Relaxed structures: Cmcm LaRh(001) on Fm-3m TiN(100)

3 cells of LaRh(001) on 8 of TiN(100), with [3-10] along [001]; the film is strained by +4.0% and +0.6% in the plane and −2.5% along its normal. The learned potential PET-MAD placed the film on the substrate, for up to three pairs of terminations. DFT then relaxed up to 6 Å on each side of the interface, with the rest of the substrate held and the rest of the film rigid, and the same atoms of each slab alone.

The interface (18 La, 48 N, 18 Rh and 48 Ti atoms), relaxed in r2SCAN+rVV10:
132
Lattice="5.9858 5.9858 0 -5.9858 5.9858 0 0 0 35.84" pbc="T T F"
N -2.991 2.993 6.581
N 0.001 2.993 6.581
N -5.984 5.985 6.581
N -2.992 5.985 6.581
N 0.001 5.985 6.581
N 2.994 5.985 6.581
N -2.992 8.978 6.581
N 0.001 8.978 6.581
Ti -1.496 4.487 6.764
Ti 1.496 4.487 6.764
Ti -4.489 7.48 6.764
Ti -1.496 7.48 6.764
Ti 1.496 7.48 6.764
Ti 4.489 7.48 6.764
Ti -1.496 10.473 6.764
Ti 1.496 10.473 6.764
N -1.497 4.488 8.745
N 1.496 4.488 8.745
N -4.49 7.481 8.745
N -1.497 7.481 8.745
N 1.496 7.481 8.745
N 4.489 7.481 8.745
N -1.497 10.473 8.745
N 1.496 10.473 8.745
Ti -0.002 2.991 8.765
Ti 2.991 2.991 8.765
Ti -2.995 5.984 8.765
Ti -0.002 5.984 8.765
Ti 2.991 5.984 8.765
Ti 5.984 5.984 8.765
Ti -0.002 8.977 8.765
Ti 2.991 8.977 8.765
Ti 1.494 1.496 10.845
Ti -1.499 4.489 10.845
Ti 1.494 4.489 10.845
Ti 4.487 4.489 10.845
Ti -1.499 7.482 10.845
Ti 1.494 7.482 10.845
Ti 4.487 7.482 10.845
Ti 1.494 10.475 10.845
N -0.001 2.992 10.874
N 2.992 2.992 10.874
N -2.993 5.984 10.874
N -0.001 5.984 10.874
N 2.992 5.984 10.874
N 5.985 5.984 10.874
N -0.001 8.977 10.874
N 2.992 8.977 10.874
N 1.492 4.489 12.926
N 4.49 4.489 12.946
N 1.493 1.493 12.957
Ti -2.99 2.993 12.999
Ti 0.014 3.009 12.989
Ti 2.977 3.013 12.989
N -4.488 4.489 12.966
N -1.499 4.489 12.957
Ti -2.989 5.984 12.999
Ti 0.014 5.97 12.989
Ti 2.976 5.964 12.989
Ti 5.979 5.979 12.998
N -1.499 7.48 12.951
N 1.493 7.484 12.957
N 4.487 7.483 12.952
Ti -0.007 8.984 12.998
Ti 1.463 4.489 15.026
Ti -4.487 7.452 15.047
Ti 1.5 7.512 15.047
Ti -1.497 1.506 15.082
N -0.008 2.982 15.111
N 2.986 2.992 15.097
Ti -4.46 4.489 15.066
Ti -1.527 4.489 15.095
N -2.987 5.994 15.145
N -0.008 5.996 15.11
N 2.986 5.986 15.097
N 5.982 5.982 15.092
Ti -1.498 7.473 15.081
N -0.004 8.981 15.092
N 2.999 8.97 15.145
Ti -1.485 10.475 15.054
Ti 0.02 2.999 17.133
Ti 2.936 3.051 17.09
N 1.476 4.489 17.142
Ti 2.936 5.927 17.091
Ti 0.019 5.979 17.132
Ti 0.006 8.995 17.093
Ti 0.005 11.954 17.093
N -4.473 4.489 17.216
Ti -2.994 6.027 17.185
N -4.485 7.471 17.192
N 1.502 7.493 17.194
Ti 2.992 8.938 17.185
N -1.479 4.489 17.3
N 4.454 4.489 17.279
N 4.481 7.448 17.259
N -1.505 7.516 17.257
Rh 1.307 1.77 19.246
Rh 1.296 7.205 19.247
Rh 1.226 10.479 19.285
La -1.233 4.498 19.846
La 4.673 6.623 19.793
La -1.316 8.352 19.791
La 2.046 4.497 21.502
Rh -0.466 2.519 21.56
La -3.98 6.417 21.622
Rh -0.471 6.48 21.568
La 2.003 8.562 21.618
Rh -0.582 10.485 21.556
Rh 1.547 2.532 23.564
Rh -4.489 4.495 23.605
Rh 1.548 6.454 23.562
La -1.129 4.489 23.691
La 4.788 6.48 23.657
La -1.198 8.487 23.659
Rh -0.574 2.463 25.58
La 2.12 4.499 25.615
La -3.865 6.494 25.615
Rh -0.574 6.454 25.58
La 2.12 8.489 25.615
Rh -0.574 10.444 25.58
Rh 1.663 2.506 27.511
Rh -4.323 4.501 27.511
Rh 1.663 6.496 27.511
La -1.206 4.478 27.625
La 4.78 6.474 27.625
La -1.206 8.469 27.625
Rh -0.314 2.476 29.338
Rh -0.314 6.467 29.338
Rh -0.314 10.457 29.338
La 1.815 4.493 29.556
La -4.171 6.488 29.556
La 1.815 8.483 29.556

The strained slab of Cmcm LaRh(001) alone (18 La and 18 Rh atoms), relaxed in r2SCAN+rVV10:
36
Lattice="5.9858 5.9858 0 -5.9858 5.9858 0 0 0 23.04" pbc="T T F"
La -1.408 4.561 6.502
La -1.401 8.405 6.505
La 5.397 6.487 6.561
Rh -3.828 4.946 6.685
Rh -3.826 7.992 6.676
Rh 0.478 6.479 6.788
Rh -0.38 2.43 8.297
Rh -0.376 10.544 8.281
La 2.059 4.501 8.44
La 2.068 8.467 8.448
La -3.6 6.491 8.935
Rh -0.604 6.493 9.141
Rh 1.489 2.596 10.542
La 4.826 6.494 10.477
Rh 1.484 10.403 10.534
La -1.162 4.334 10.632
Rh 1.677 6.5 10.568
La -1.166 8.649 10.63
Rh -0.571 2.48 12.539
Rh -0.571 6.471 12.539
Rh -0.571 10.461 12.539
La 2.123 4.516 12.574
La -3.863 6.511 12.574
La 2.123 8.506 12.574
Rh 1.665 2.523 14.47
Rh -4.32 4.518 14.47
Rh 1.665 6.513 14.47
La -1.204 4.495 14.584
La 4.782 6.491 14.584
La -1.204 8.486 14.584
Rh -0.312 2.493 16.297
Rh -0.312 6.484 16.297
Rh -0.312 10.475 16.297
La 1.818 4.51 16.515
La -4.168 6.505 16.515
La 1.818 8.501 16.515
